Relaxed surfaces of TiW4SiB2 (I4/mcm)

Miller indices refer to the conventional cell with roughly a = 6.0 Å, c = 11.0 Å. A slab's termination, or an adsorbate's site, needn't be the most stable one. Unless it was free, the lattice is the bulk crystal's, which may come from another functional.

A (211) slab (32 B, 16 Si, 16 Ti and 64 W atoms), relaxed in r2SCAN:
128
Lattice="10.9977 0 0 1.1073 13.8636 0 0 0 25.2074" pbc="T T F"
Ti 3.852 9.317 7.455
B 9.917 6.448 7.838
Si 5.33 6.949 7.897
B 10.454 13.38 7.865
Si 4.749 -0.001 7.951
B 1.095 1.249 7.992
B 1.672 8.199 7.98
W 10.545 8.558 8.049
W 9.987 1.613 8.056
W 7.262 0.145 8.453
Ti 6.523 4.681 8.533
W 3.657 5.047 8.533
W 7.843 7.078 8.451
Ti 7.075 11.61 8.533
W 4.246 11.888 8.497
W 1.022 6.152 8.653
W 1.571 13.078 8.678
W 1.198 3.275 8.817
W 1.757 10.258 8.8
Si 7.881 2.502 9.018
W 9.37 4.605 9.014
Si 8.445 9.429 9.046
W 9.897 11.544 9.03
W 5.386 2.164 9.206
W 5.922 9.141 9.16
W 2.711 0.794 9.416
W 3.258 7.661 9.469
B 3.307 3.043 9.605
B 0.415 1.281 9.727
B 0.99 8.238 9.717
B 3.838 9.954 9.676
Ti 9.351 0.143 10.078
Ti 9.915 7.072 10.062
B 4.914 4.18 10.248
B 7.822 5.855 10.283
B 5.498 11.128 10.279
B 8.375 12.797 10.301
W 5.564 6.443 10.48
W 6.129 13.371 10.505
Si 11.277 4.768 10.63
Si 11.82 11.699 10.644
W 9.913 2.622 10.937
W 10.464 9.55 10.946
W 2.82 4.94 10.959
W 3.375 11.862 10.957
W 7.094 3.864 11.171
W 7.655 10.801 11.172
W 7.184 1.1 11.34
Ti 1.664 2.503 11.308
W 7.739 8.013 11.325
Ti 2.212 9.434 11.334
W 0.504 0.053 11.688
W 4.336 2.376 11.67
W 1.051 6.99 11.692
W 4.894 9.303 11.664
Si 3.033 0.213 11.931
Si 3.586 7.14 11.966
W 9.271 5.431 12.08
W 9.827 12.367 12.098
B 7.026 5.971 12.2
B 7.588 12.906 12.201
B 9.372 0.8 12.307
B 9.918 7.725 12.296
Ti 4.949 4.843 12.598
Ti 5.506 11.771 12.609
B 10.973 1.95 12.9
B 11.535 8.888 12.911
B 2.866 3.708 13.006
B 3.429 10.642 13.008
W 0.627 4.247 13.109
W 1.184 11.183 13.128
Si 6.868 9.473 13.241
Si 6.315 2.537 13.277
W 5.012 0.374 13.537
W 8.844 2.697 13.519
W 5.561 7.31 13.543
W 9.404 9.624 13.515
Ti 7.684 0.246 13.899
W 2.164 1.65 13.867
Ti 8.243 7.18 13.874
W 2.716 8.601 13.883
W 2.8 5.812 14.036
W 3.361 12.75 14.037
W 7.08 4.752 14.25
W 7.634 11.673 14.248
W 10.432 0.128 14.27
W 10.989 7.064 14.261
Si 9.632 4.915 14.563
Si 10.176 11.845 14.577
W 4.326 3.242 14.702
W 4.89 10.17 14.727
B 2.079 3.816 14.906
B 4.957 5.486 14.929
B 2.633 10.758 14.924
B 5.541 12.434 14.959
Ti 10.994 2.607 15.129
Ti 11.537 9.541 15.145
B 8.932 1.469 15.48
B 6.617 6.659 15.531
B 9.464 8.375 15.491
B 7.148 13.57 15.603
W 7.197 8.952 15.738
W 6.637 1.956 15.791
W 3.961 0.586 16.002
W 4.532 7.473 16.047
Si 1.466 0.248 16.19
W 0.557 5.07 16.178
Si 2.009 7.184 16.162
W 1.085 12.009 16.194
W 8.698 6.355 16.407
W 9.256 13.339 16.391
W 8.884 3.535 16.53
W 9.433 10.461 16.555
W 6.209 4.726 16.71
Ti 3.38 5.003 16.674
W 6.798 11.567 16.674
Ti 3.932 11.933 16.674
W 2.085 2.605 16.754
W 2.612 9.535 16.757
W 10.358 1.137 17.152
B 8.252 1.501 17.216
W 10.907 8.056 17.159
B 8.783 8.414 17.228
Si 4.599 2.751 17.256
B 10.998 3.233 17.343
Si 5.125 9.665 17.31
B 11.536 10.165 17.369
Ti 6.603 7.296 17.752

A (213) slab (40 B, 20 Si, 20 Ti and 80 W atoms), relaxed in r2SCAN:
160
Lattice="13.4715 0 0 -2.6943 13.6442 0 0 0 25.5932" pbc="T T F"
Ti 13.462 0.034 7.386
Si 8.109 3.752 7.873
Si 6.773 10.587 7.875
B 6.366 0.484 8.222
W 4.189 5.238 8.196
B 5.023 7.314 8.226
W 2.83 12.054 8.189
B 9.883 0.639 8.297
Ti 4.067 0.815 8.316
B 8.57 7.471 8.296
Ti 2.721 7.628 8.321
W -0.042 2.545 8.417
W -0.478 12.397 8.448
B 11.663 1.011 8.518
W 0.895 5.56 8.465
W -1.336 9.352 8.459
W 8.413 12.431 8.54
B 1.707 1.029 8.56
W 9.709 5.595 8.591
B 0.412 7.805 8.626
Si 10.717 11.42 8.649
W 5.788 3.013 8.653
Si 12.051 4.621 8.723
W 6.79 5.85 8.689
B 10.309 7.828 8.658
W 4.438 9.835 8.651
W 5.44 12.673 8.688
W 10.322 2.827 8.774
W 8.958 9.645 8.787
W 2.645 3.118 9.035
W 1.296 9.92 9.031
Ti 8.063 1.611 9.394
Ti 6.718 8.437 9.392
W -1.348 6.906 9.87
W 0.017 0.055 10.072
Si 2.699 5.441 10.103
Si 1.345 12.252 10.091
B 4.369 2.19 10.284
B 3.022 9.012 10.291
B 1 2.181 10.351
B -0.34 9.006 10.379
W 5.831 0.397 10.472
W 10.334 0.356 10.525
W 8.102 4.189 10.46
W 4.483 7.222 10.483
W 8.975 7.183 10.533
W 6.763 11.014 10.462
Ti 12.123 2.385 10.645
Ti 10.784 9.219 10.64
W 2.669 0.622 10.781
B 6.395 2.605 10.847
W 4.949 4.438 10.801
W 0.413 4.475 10.786
W 1.324 7.452 10.803
B 5.056 9.433 10.849
W -0.943 11.295 10.796
W 3.607 11.263 10.793
B 9.751 2.616 10.933
B 8.399 9.434 10.942
W 10.793 4.706 11.159
Si 6.733 6.231 11.181
W 9.455 11.527 11.155
Si 5.393 13.058 11.176
Ti 2.685 3.19 11.707
Ti 1.345 10.013 11.709
Si 10.811 7.005 12.238
Si 12.137 0.187 12.278
W 8.089 1.707 12.252
W 6.744 8.529 12.253
B 9.116 3.785 12.495
B 12.476 3.792 12.54
B 7.776 10.606 12.499
B 11.136 10.614 12.546
W 4.944 1.948 12.574
W 0.446 1.967 12.635
W 2.699 5.764 12.597
W -0.901 8.792 12.639
W 3.593 8.779 12.572
W 1.367 12.583 12.591
Ti 6.733 3.99 12.797
Ti 5.391 10.813 12.796
W 10.757 2.22 13.002
B 0.988 4.189 13.047
W -0.446 6.011 12.954
W 8.531 6.024 13.021
W 9.425 9.039 12.996
W -1.793 12.836 12.959
W 7.18 12.855 13.019
B 4.349 4.197 13.094
B -0.352 11.011 13.054
B 3.008 11.018 13.098
Si 2.682 0.972 13.315
W 5.38 6.274 13.341
W 4.036 13.096 13.341
Si 1.313 7.798 13.355
Ti 10.779 4.789 13.884
Ti 9.439 11.613 13.886
Si 6.732 1.744 14.417
W 2.669 3.275 14.438
Si 5.392 8.572 14.412
W 1.331 10.097 14.434
B 3.725 5.369 14.651
B 7.068 5.369 14.744
B 2.373 12.187 14.66
B 5.73 12.198 14.746
W 12.149 0.537 14.812
W -0.404 3.507 14.798
W 8.517 3.54 14.8
W 10.8 7.351 14.79
W -1.76 10.328 14.808
W 7.175 10.365 14.792
Ti 0.001 12.418 14.948
Ti 1.34 5.584 14.953
W 4.485 0.802 15.068
W 8.987 0.762 15.121
W 5.361 3.788 15.131
W 3.15 7.62 15.061
W 7.641 7.581 15.11
W 4.023 10.614 15.133
B -1.008 5.797 15.214
B -2.347 12.622 15.242
B 9.103 5.791 15.303
B 7.755 12.613 15.309
W 1.33 1.104 15.521
Si 10.779 2.55 15.502
Si 9.425 9.362 15.49
W 0 7.897 15.723
Ti 5.406 6.366 16.201
Ti 4.061 13.191 16.199
W 10.829 4.883 16.562
W 9.48 11.685 16.558
W 3.166 5.157 16.807
W 1.802 11.976 16.82
W 6.684 2.129 16.905
Si 1.408 3.383 16.944
W 7.686 4.968 16.942
B 1.816 6.974 16.936
W 5.334 8.952 16.905
Si 0.073 10.182 16.871
W 6.337 11.79 16.94
B 13.112 0.129 17.033
B 11.712 6.998 16.968
W 2.415 9.207 17.002
B 3.156 0.147 17.075
W 3.711 2.372 17.053
W 12.602 2.406 17.145
W -0.011 5.451 17.135
W 11.229 9.243 17.128
W -1.305 12.257 17.176
Ti 10.752 0.343 17.277
B 4.936 0.519 17.296
Ti 9.403 7.175 17.272
B 3.555 7.331 17.297
B 8.453 0.675 17.371
W 9.295 2.749 17.404
B 7.102 7.489 17.367
W 7.936 9.565 17.397
Si 5.351 4.216 17.718
Si 4.015 11.051 17.72
Ti 1.357 1.124 18.207
